Relaxed structures: Fm-3m RbF(100) on R-3m RbYS2(10-11)

8 cells of RbF(100) on 4 of RbYS2(10-11), with [01-1] along [01-1-1]; the film is strained by +0.9% and −1.0% in the plane and +0.3% along its normal. The learned potential PET-MAD placed the film on the substrate, for up to three pairs of terminations. DFT then relaxed up to 6 Å on each side of the interface, with the rest of the substrate held and the rest of the film rigid, and the same atoms of each slab alone.

The interface (56 F, 80 Rb, 48 S and 24 Y atoms), relaxed in r2SCAN+rVV10:
208
Lattice="-2.0237 7.7058 0 -14.1662 -7.7058 0 0 0 53.76" pbc="T T F"
Rb -12.167 -2.863 6.639
Rb -6.096 4.843 6.639
S -14.136 -0.58 7.641
S -6.041 -0.58 7.641
S -10.15 -0.635 7.676
S -2.055 -0.635 7.676
Y -14.179 -7.014 8.739
Y -8.108 0.692 8.739
Y -12.132 0.751 8.785
Y -4.037 0.751 8.785
S -12.16 -5.168 9.459
S -10.101 2.47 9.524
S -6.089 2.538 9.459
S -2.006 2.47 9.524
Rb -14.219 -2.726 10.177
Rb -10.064 -2.742 10.201
Rb -6.124 -2.726 10.177
Rb -3.993 4.963 10.201
S -12.154 -0.227 11.232
S -8.082 -0.224 11.219
S -4.059 -0.227 11.232
S -2.011 7.482 11.219
Y -12.144 -6.214 12.072
Y -10.115 1.47 12.082
Y -6.073 1.492 12.072
Y -2.02 1.47 12.082
S -14.166 -4.608 13.003
S -10.119 -4.608 13.003
S -8.095 3.098 13.003
S -4.048 3.098 13.003
Rb -12.143 -2.126 13.805
Rb -8.095 -2.126 13.805
Rb -4.048 -2.126 13.805
Rb -2.024 5.58 13.805
S -14.166 0.356 14.606
S -10.119 0.356 14.606
S -6.071 0.356 14.606
S -2.024 0.356 14.606
Y -14.166 -5.713 15.537
Y -12.143 1.993 15.537
Y -8.095 1.993 15.537
Y -4.048 1.993 15.537
S -12.143 -4.077 16.468
S -8.095 -4.077 16.468
S -6.071 3.629 16.468
S -2.024 3.629 16.468
Rb -14.166 -1.595 17.269
Rb -10.119 -1.595 17.269
Rb -6.071 -1.595 17.269
Rb -4.048 6.111 17.269
S -14.166 -6.818 18.071
S -12.143 0.888 18.071
S -8.095 0.888 18.071
S -4.048 0.888 18.071
Y -12.143 -5.182 19.002
Y -10.119 2.524 19.002
Y -6.071 2.524 19.002
Y -2.024 2.524 19.002
S -14.166 -3.545 19.933
S -10.119 -3.545 19.933
S -8.095 4.161 19.933
S -4.048 4.161 19.933
Rb -12.143 -1.063 20.734
Rb -8.095 -1.063 20.734
Rb -4.048 -1.063 20.734
Rb -2.024 6.643 20.734
S -12.143 -6.287 21.535
S -10.119 1.419 21.535
S -6.071 1.419 21.535
S -2.024 1.419 21.535
Y -10.12 -4.673 22.445
Y -14.171 -4.662 22.456
Y -8.095 3.038 22.451
Y -4.048 3.028 22.453
S -12.134 -2.957 23.313
S -8.103 -2.966 23.322
S -6.069 4.742 23.321
S -2.037 4.734 23.32
Rb -14.236 -0.456 24.308
Rb -10.073 -0.477 24.347
Rb -6.114 -0.483 24.371
Rb -1.975 -0.464 24.382
S -14.173 -5.665 25.03
S -12.145 1.984 25.043
S -8.114 2.011 25
S -4.04 1.973 25.053
Y -12.158 -3.934 25.76
Y -8.097 -3.929 25.775
Y -6.077 3.73 25.754
Y -2.025 3.796 25.788
S -14.153 -2.543 26.835
S -6.072 -2.683 26.943
S -10.135 -2.63 26.914
S -4.089 5.1 26.868
Rb -12.137 -0.145 27.673
Rb -4.257 -0.268 27.895
F -5.16 1.593 29.941
Rb -7.638 3.3 30.079
Rb -3.86 4.27 30.126
Rb -13.267 -6.371 30.245
Rb -14.277 -2.559 30.214
Rb -6.831 -0.68 30.216
F -12.797 -0.084 30.195
F -4.237 -1.823 30.259
Rb -10.361 -1.739 30.297
F -9.159 0.841 30.271
F -11.864 -4.041 30.423
Rb -11.449 2.376 30.373
F -1.48 2.786 30.373
F -7.983 -3.089 30.524
F -2.447 6.648 30.495
Rb -2.668 0.422 30.622
Rb -4.267 -2.059 33.048
F -6.661 -0.595 33.046
Rb -12.85 -0.136 33.04
Rb -5.276 1.788 33.016
F -7.623 3.226 33.004
F -3.906 4.18 33.035
F -13.246 -6.404 33.056
Rb -11.854 -3.987 33.127
F -14.221 -2.523 33.106
F -10.436 -1.581 33.082
Rb -9.064 0.843 33.053
F -11.468 2.272 33.114
Rb -1.451 2.814 33.124
Rb -8.009 -3.03 33.175
F -2.864 0.372 33.217
Rb -2.457 6.571 33.164
Rb -13.227 -6.393 35.894
F -11.836 -3.985 35.894
F -8.041 -3.022 35.894
Rb -14.239 -2.541 35.894
F -4.247 -2.059 35.894
Rb -10.444 -1.577 35.894
Rb -6.65 -0.614 35.894
F -12.848 -0.133 35.894
Rb -2.856 0.349 35.894
F -9.053 0.831 35.894
F -5.259 1.794 35.894
Rb -11.456 2.275 35.894
F -1.464 2.757 35.894
Rb -7.662 3.239 35.894
Rb -3.867 4.202 35.894
F -2.476 6.61 35.894
F -13.227 -6.393 38.697
Rb -11.836 -3.985 38.697
Rb -8.041 -3.022 38.697
F -14.239 -2.541 38.697
Rb -4.247 -2.059 38.697
F -10.444 -1.577 38.697
F -6.65 -0.614 38.697
Rb -12.848 -0.133 38.697
F -2.856 0.349 38.697
Rb -9.053 0.831 38.697
Rb -5.259 1.794 38.697
F -11.456 2.275 38.697
Rb -1.464 2.757 38.697
F -7.662 3.239 38.697
F -3.867 4.202 38.697
Rb -2.476 6.61 38.697
Rb -13.227 -6.393 41.499
F -11.836 -3.985 41.499
F -8.041 -3.022 41.499
Rb -14.239 -2.541 41.499
F -4.247 -2.059 41.499
Rb -10.444 -1.577 41.499
Rb -6.65 -0.614 41.499
F -12.848 -0.133 41.499
Rb -2.856 0.349 41.499
F -9.053 0.831 41.499
F -5.259 1.794 41.499
Rb -11.456 2.275 41.499
F -1.464 2.757 41.499
Rb -7.662 3.239 41.499
Rb -3.867 4.202 41.499
F -2.476 6.61 41.499
F -13.228 -6.388 44.33
Rb -11.826 -3.977 44.298
Rb -8.032 -3.014 44.298
F -14.24 -2.536 44.33
Rb -4.237 -2.05 44.298
F -10.445 -1.572 44.33
F -6.651 -0.609 44.33
Rb -12.838 -0.124 44.298
F -2.857 0.354 44.33
Rb -9.044 0.839 44.298
Rb -5.249 1.802 44.298
F -11.457 2.28 44.33
Rb -1.455 2.766 44.298
F -7.663 3.244 44.33
F -3.868 4.207 44.33
Rb -2.467 6.619 44.298
Rb -13.228 -6.393 47.107
F -11.838 -3.986 47.054
F -8.043 -3.022 47.054
Rb -14.239 -2.54 47.107
F -4.248 -2.059 47.054
Rb -10.445 -1.576 47.107
Rb -6.65 -0.613 47.107
F -12.849 -0.133 47.054
Rb -2.856 0.35 47.107
F -9.055 0.831 47.054
F -5.26 1.794 47.054
Rb -11.457 2.276 47.107
F -1.466 2.757 47.054
Rb -7.662 3.24 47.107
Rb -3.868 4.203 47.107
F -2.478 6.61 47.054

The strained slab of Fm-3m RbF(100) alone (56 F and 56 Rb atoms), relaxed in r2SCAN+rVV10:
112
Lattice="-2.0237 7.7058 0 -14.1662 -7.7058 0 0 0 30.24" pbc="T T F"
Rb -13.226 -6.397 6.708
Rb -14.238 -2.544 6.708
Rb -10.444 -1.581 6.708
Rb -6.649 -0.618 6.708
Rb -2.855 0.345 6.708
Rb -11.456 2.272 6.708
Rb -7.661 3.235 6.708
Rb -3.867 4.198 6.708
F -11.836 -3.989 6.762
F -8.042 -3.026 6.762
F -4.247 -2.063 6.762
F -12.848 -0.136 6.762
F -9.054 0.827 6.762
F -5.259 1.79 6.762
F -1.465 2.754 6.762
F -2.477 6.606 6.762
F -13.228 -6.396 9.492
Rb -11.835 -3.99 9.523
Rb -8.04 -3.026 9.523
F -14.24 -2.544 9.492
Rb -4.246 -2.063 9.523
F -10.446 -1.58 9.492
F -6.651 -0.617 9.492
Rb -12.847 -0.137 9.523
F -2.857 0.346 9.492
Rb -9.052 0.826 9.523
Rb -5.258 1.79 9.523
F -11.457 2.272 9.492
Rb -1.463 2.753 9.523
F -7.663 3.236 9.492
F -3.869 4.199 9.492
Rb -2.475 6.606 9.523
Rb -13.226 -6.399 12.319
F -11.834 -3.991 12.319
F -8.04 -3.028 12.319
Rb -14.237 -2.546 12.319
F -4.245 -2.064 12.319
Rb -10.443 -1.583 12.319
Rb -6.648 -0.619 12.319
F -12.846 -0.138 12.319
Rb -2.854 0.344 12.319
F -9.052 0.825 12.319
F -5.257 1.789 12.319
Rb -11.455 2.27 12.319
F -1.462 2.752 12.319
Rb -7.66 3.233 12.319
Rb -3.866 4.197 12.319
F -2.474 6.605 12.319
F -13.226 -6.399 15.122
Rb -11.834 -3.991 15.122
Rb -8.04 -3.028 15.122
F -14.237 -2.546 15.122
Rb -4.245 -2.064 15.122
F -10.443 -1.583 15.122
F -6.648 -0.619 15.122
Rb -12.846 -0.138 15.122
F -2.854 0.344 15.122
Rb -9.052 0.825 15.122
Rb -5.257 1.789 15.122
F -11.455 2.27 15.122
Rb -1.462 2.752 15.122
F -7.66 3.233 15.122
F -3.866 4.197 15.122
Rb -2.474 6.605 15.122
Rb -13.226 -6.399 17.924
F -11.834 -3.991 17.924
F -8.04 -3.028 17.924
Rb -14.237 -2.546 17.924
F -4.245 -2.064 17.924
Rb -10.443 -1.583 17.924
Rb -6.648 -0.619 17.924
F -12.846 -0.138 17.924
Rb -2.854 0.344 17.924
F -9.052 0.825 17.924
F -5.257 1.789 17.924
Rb -11.455 2.27 17.924
F -1.462 2.752 17.924
Rb -7.66 3.233 17.924
Rb -3.866 4.197 17.924
F -2.474 6.605 17.924
Rb -11.825 -3.982 20.723
Rb -8.03 -3.019 20.723
Rb -4.236 -2.056 20.723
Rb -12.837 -0.129 20.723
Rb -9.042 0.834 20.723
Rb -5.247 1.797 20.723
Rb -1.453 2.76 20.723
Rb -2.465 6.613 20.723
F -13.226 -6.394 20.754
F -14.238 -2.541 20.754
F -10.444 -1.577 20.754
F -6.649 -0.614 20.754
F -2.855 0.349 20.754
F -11.456 2.275 20.754
F -7.661 3.239 20.754
F -3.867 4.202 20.754
Rb -13.226 -6.398 23.532
F -11.836 -3.991 23.478
F -8.041 -3.028 23.478
Rb -14.238 -2.545 23.532
F -4.247 -2.064 23.478
Rb -10.443 -1.582 23.532
Rb -6.649 -0.618 23.532
F -12.848 -0.138 23.478
Rb -2.854 0.345 23.532
F -9.053 0.825 23.478
F -5.259 1.789 23.478
Rb -11.455 2.271 23.532
F -1.464 2.752 23.478
Rb -7.661 3.234 23.532
Rb -3.866 4.198 23.532
F -2.476 6.605 23.478
